Relaxed structures: Ba2PI

Films of Ba2PI with (11-20) faces were cut to different thicknesses. Each has the bulk's composition, and bare surfaces. Indices refer to the conventional cell of the ordered crystal (R-3m). The in-plane lattice was held at the bulk's, and all atoms relaxed.

Ba2PI (R-3m), relaxed in HSE06:
{"group": "R-3m", "cell": {"a": 4.747, "c": 25.017}, "sites": [["Ba", "6c", 0, 0, 0.2674], ["I", "3b", 0, 0, 0.5], ["P", "3a", 0, 0, 0]]}

The (11-20) surface of Ba2PI (R-3m), 4.7 Å film, relaxed in HSE06:
8
Lattice="8.7788 0.0093 0 -2.5745 7.8075 0 0 0 15.3378" pbc="T T F"
I 4.389 0.005 6.314
Ba 1.168 2.168 6.689
Ba 5.036 5.649 6.689
P -1.287 3.904 7.038
P 0 0 8.3
Ba 6.323 1.745 8.649
Ba -0.119 6.072 8.649
I 3.102 3.908 9.023

The (11-20) surface of Ba2PI (R-3m), 4.7 Å film, relaxed in PBEsol:
8
Lattice="8.6202 0.0002 0 -2.5361 7.6908 0 0 0 15.3378" pbc="T T F"
I 4.31 0 6.349
Ba 1.171 2.137 6.665
Ba 4.913 5.554 6.665
P -1.268 3.845 7.07
P 0 0 8.268
Ba 6.181 1.709 8.673
Ba -0.097 5.982 8.673
I 3.042 3.845 8.988

The (11-20) surface of Ba2PI (R-3m), 4.7 Å film, relaxed in r2SCAN:
8
Lattice="8.7697 -0.0001 0 -2.5803 7.825 0 0 0 15.3378" pbc="T T F"
I 4.385 0 6.302
Ba 1.177 2.172 6.675
Ba 5.012 5.653 6.675
P -1.29 3.913 7.048
P 0 0 8.29
Ba 6.302 1.74 8.662
Ba -0.113 6.084 8.662
I 3.095 3.912 9.036

The (11-20) surface of Ba2PI (R-3m), 7.0 Å film, relaxed in HSE06:
12
Lattice="8.7788 0.0093 0 -2.5745 7.8075 0 0 0 17.6755" pbc="T T F"
I 4.389 0.005 6.368
Ba 0.997 2.02 6.603
Ba 5.207 5.797 6.603
P -1.287 3.904 6.691
P 0 0 8.838
Ba 6.234 2 8.838
I 3.102 3.908 8.838
Ba -0.03 5.817 8.838
P -1.287 3.904 10.984
Ba 0.997 2.02 11.073
Ba 5.207 5.797 11.073
I 4.389 0.005 11.307

The (11-20) surface of Ba2PI (R-3m), 7.0 Å film, relaxed in PBEsol:
12
Lattice="8.6202 0.0002 0 -2.5361 7.6908 0 0 0 17.6755" pbc="T T F"
I 4.31 0 6.415
Ba 1.013 1.974 6.624
Ba 5.072 5.717 6.624
P -1.268 3.845 6.726
P 0 0 8.838
Ba 6.1 1.958 8.838
I 3.042 3.845 8.838
Ba -0.016 5.733 8.838
P -1.268 3.845 10.949
Ba 1.013 1.974 11.052
Ba 5.072 5.717 11.052
I 4.31 0 11.26

The (11-20) surface of Ba2PI (R-3m), 7.0 Å film, relaxed in r2SCAN:
12
Lattice="8.7697 -0.0001 0 -2.5803 7.825 0 0 0 17.6755" pbc="T T F"
I 4.385 0 6.374
Ba 1.007 2.018 6.59
Ba 5.183 5.807 6.59
P -1.29 3.913 6.682
P 0 0 8.838
Ba 6.22 1.996 8.838
I 3.095 3.912 8.838
Ba -0.031 5.829 8.838
P -1.29 3.913 10.994
Ba 1.007 2.018 11.086
Ba 5.183 5.807 11.086
I 4.385 0 11.301

The (11-20) surface of Ba2PI (R-3m), 9.4 Å film, relaxed in HSE06:
16
Lattice="8.7788 0.0093 0 -2.5745 7.8075 0 0 0 20.0133" pbc="T T F"
I 4.389 0.005 6.482
Ba 1.05 2.008 6.575
Ba 5.155 5.809 6.575
P -1.287 3.904 6.755
P 0 0 8.643
I 3.102 3.908 8.705
Ba 6.315 2.017 8.804
Ba -0.111 5.8 8.804
Ba 1.176 1.896 11.21
Ba 5.028 5.921 11.21
I 4.389 0.005 11.308
P -1.287 3.904 11.371
P 0 0 13.258
Ba 6.442 1.905 13.438
Ba -0.238 5.912 13.438
I 3.102 3.908 13.531

The (11-20) surface of Ba2PI (R-3m), 9.4 Å film, relaxed in PBEsol:
16
Lattice="8.6202 0.0002 0 -2.5361 7.6908 0 0 0 20.0133" pbc="T T F"
I 4.31 0 6.562
Ba 1.055 1.966 6.604
Ba 5.029 5.725 6.604
P -1.268 3.845 6.828
P 0 0 8.657
I 3.042 3.845 8.713
Ba 6.173 1.97 8.847
Ba -0.089 5.721 8.847
Ba 1.179 1.875 11.166
Ba 4.905 5.816 11.166
I 4.31 0 11.3
P -1.268 3.845 11.356
P 0 0 13.185
Ba 6.297 1.88 13.409
Ba -0.213 5.811 13.409
I 3.042 3.845 13.452

The (11-20) surface of Ba2PI (R-3m), 9.4 Å film, relaxed in r2SCAN:
16
Lattice="8.7697 -0.0001 0 -2.5803 7.825 0 0 0 20.0133" pbc="T T F"
I 4.385 0 6.482
Ba 1.06 2.008 6.56
Ba 5.13 5.817 6.56
P -1.29 3.913 6.745
P 0 0 8.64
I 3.095 3.912 8.718
Ba 6.298 2.015 8.805
Ba -0.109 5.81 8.805
Ba 1.181 1.897 11.208
Ba 5.008 5.927 11.208
I 4.385 0 11.295
P -1.29 3.913 11.373
P 0 0 13.268
Ba 6.42 1.905 13.453
I 3.095 3.912 13.531
Ba -0.23 5.92 13.453

The (11-20) surface of Ba2PI (R-3m), 11.7 Å film, relaxed in HSE06:
20
Lattice="8.7788 0.0093 0 -2.5745 7.8075 0 0 0 22.351" pbc="T T F"
I 4.389 0.005 6.401
Ba 1.05 2.017 6.581
Ba 5.155 5.799 6.581
P -1.287 3.904 6.664
P 0 0 8.704
Ba 6.282 2.047 8.766
I 3.102 3.908 8.794
Ba -0.078 5.769 8.766
I 4.389 0.005 11.176
Ba 1.057 1.831 11.176
P -1.287 3.904 11.176
Ba 5.147 5.986 11.176
P 0 0 13.647
Ba 6.282 2.047 13.585
I 3.102 3.908 13.557
Ba -0.078 5.769 13.585
P -1.287 3.904 15.687
Ba 1.05 2.017 15.77
Ba 5.155 5.799 15.77
I 4.389 0.005 15.95

The (11-20) surface of Ba2PI (R-3m), 11.7 Å film, relaxed in PBEsol:
20
Lattice="8.6202 0.0002 0 -2.5361 7.6908 0 0 0 22.351" pbc="T T F"
I 4.31 0 6.49
Ba 1.064 1.975 6.635
Ba 5.02 5.716 6.635
P -1.268 3.845 6.736
P 0 0 8.738
Ba 6.145 2.003 8.81
I 3.042 3.845 8.844
Ba -0.061 5.688 8.81
I 4.31 0 11.176
Ba 1.068 1.805 11.176
P -1.268 3.845 11.176
Ba 5.016 5.886 11.176
Ba 6.145 2.003 13.541
I 3.042 3.845 13.507
Ba -0.061 5.688 13.541
P 0 0 13.613
P -1.268 3.845 15.615
Ba 1.064 1.975 15.716
Ba 5.02 5.716 15.716
I 4.31 0 15.861

The (11-20) surface of Ba2PI (R-3m), 11.7 Å film, relaxed in r2SCAN:
20
Lattice="8.7697 -0.0001 0 -2.5803 7.825 0 0 0 22.351" pbc="T T F"
I 4.385 0 6.402
Ba 1.06 2.017 6.563
P -1.29 3.913 6.65
Ba 5.129 5.808 6.563
P 0 0 8.697
Ba 6.267 2.043 8.763
I 3.095 3.912 8.805
Ba -0.078 5.782 8.763
I 4.385 0 11.176
Ba 1.068 1.834 11.176
P -1.29 3.913 11.176
Ba 5.122 5.991 11.176
I 3.095 3.912 13.546
Ba 6.267 2.043 13.588
Ba -0.078 5.782 13.588
P 0 0 13.654
P -1.29 3.913 15.701
Ba 1.06 2.017 15.788
Ba 5.129 5.808 15.788
I 4.385 0 15.949
